Relaxed crystal structures

In2SeS2 (I41md), relaxed in r2SCAN+rVV10:
{"group": "I4_1md", "cell": {"a": 7.323, "c": 11.256}, "sites": [["In", "8b", 0, 0.2339, 0], ["Se", "4a", 0, 0, 0.6068], ["S", "8b", 0, 0.2498, 0.2192]]}

In(OH)F2 (Pnma), relaxed in r2SCAN+rVV10:
{"group": "Pnma", "cell": {"a": 5.922, "b": 7.746, "c": 4.96}, "sites": [["In", "4a", 0, 0, 0], ["O", "4c", 0.9603, 0.25, 0.1528], ["H", "4c", 0.9311, 0.25, 0.3452], ["F", "8d", 0.18, 0.9263, 0.3485]]}

CsInSBr2 (Pnma), relaxed in r2SCAN+rVV10:
{"group": "Pnma", "cell": {"a": 6.641, "b": 7.74, "c": 13.017}, "sites": [["Cs", "4c", 0.8326, 0.75, 0.1055], ["In", "4c", 0.5118, 0.25, 0.2017], ["S", "4c", 0.8481, 0.25, 0.1315], ["Br", "8d", 0.3309, 0.9825, 0.1216]]}

CsInSCl2 (Pnma), relaxed in r2SCAN+rVV10:
{"group": "Pnma", "cell": {"a": 6.504, "b": 7.422, "c": 12.748}, "sites": [["Cs", "4c", 0.833, 0.75, 0.1063], ["In", "4c", 0.502, 0.25, 0.1959], ["S", "4c", 0.849, 0.25, 0.1309], ["Cl", "8d", 0.3321, 0.9849, 0.1196]]}

CsInSBr2 (P21/c), relaxed in r2SCAN+rVV10:
{"group": "P2_1/n", "cell": {"a": 9.67, "b": 7.395, "c": 10.089, "beta": 90.44}, "sites": [["Cs", "4e", 0.9121, 0.47, 0.2155], ["In", "4e", 0.1562, 0.019, 0.0515], ["S", "4e", -0.0549, 0.9628, 0.1754], ["Br", "4e", 0.2659, 0.327, 0.0949], ["Br", "4e", 0.3529, 0.7921, 1.0301]]}

RbInSBr2 (Cmce), relaxed in r2SCAN+rVV10:
{"group": "Cmce", "cell": {"a": 15.462, "b": 12.954, "c": 6.495}, "sites": [["Rb", "8e", 0.25, 0.1295, 0.25], ["In", "8f", 0, 0.1926, 0.5804], ["S", "8f", 0, 0.136, 0.2283], ["Br", "16g", 0.1397, 0.114, 0.7419]]}

NaInSBr2 (C2/c), relaxed in r2SCAN+rVV10:
{"group": "C2/c", "cell": {"a": 13.434, "b": 12.47, "c": 7.089, "beta": 101.32}, "sites": [["Na", "4e", 0, 0.9003, 0.25], ["Na", "4e", 0, 0.2753, 0.25], ["In", "8f", 0.3168, 0.0683, 0.1944], ["Br", "8f", 0.1177, 0.0842, 0.1434], ["Br", "8f", 0.3672, 0.2451, 0.3767], ["S", "8f", 0.3657, 0.0887, 0.887]]}

CsInSBr2 (Cmce), relaxed in r2SCAN+rVV10:
{"group": "Cmce", "cell": {"a": 15.519, "b": 13.449, "c": 6.61}, "sites": [["Cs", "8e", 0.25, 0.1316, 0.25], ["In", "8f", 0, 0.1935, 0.5906], ["S", "8f", 0, 0.1425, 0.2412], ["Br", "16g", 0.1363, 0.1116, 0.7489]]}

CsInSBr2 (Pmc21), relaxed in r2SCAN+rVV10:
{"group": "Pmc2_1", "cell": {"a": 7.776, "b": 6.7, "c": 6.597}, "sites": [["Cs", "2b", 0.5, 0.7645, 0.25], ["In", "2a", 0, 0.8843, 0.5927], ["S", "2a", 0, 0.7855, 0.2417], ["Br", "4c", 0.2724, 0.7215, 0.7521]]}

CsInSBr2 (Cm), relaxed in r2SCAN+rVV10:
{"group": "Cm", "cell": {"a": 13.382, "b": 7.733, "c": 6.638, "beta": 99.42}, "sites": [["Cs", "2a", 0.865, 0.5, 0.801], ["Cs", "2a", 0.1507, 0.5, 0.3862], ["In", "2a", 0.9692, 0, 0.5126], ["In", "2a", 0.0577, 0, 0.0375], ["S", "2a", 0.8937, 0, 0.819], ["S", "2a", 0.1306, 0, 0.3947], ["Br", "4b", 0.8827, 0.2658, 0.3123], ["Br", "4b", 0.139, 0.2664, 0.8843]]}

CsInSeCl2 (Pnma), relaxed in r2SCAN+rVV10:
{"group": "Pnma", "cell": {"a": 6.623, "b": 7.498, "c": 13.026}, "sites": [["Cs", "4c", 0.8196, 0.75, 0.1091], ["In", "4c", 0.4871, 0.25, 0.1928], ["Se", "4c", 0.8454, 0.25, 0.1265], ["Cl", "8d", 0.325, 0.9858, 0.117]]}
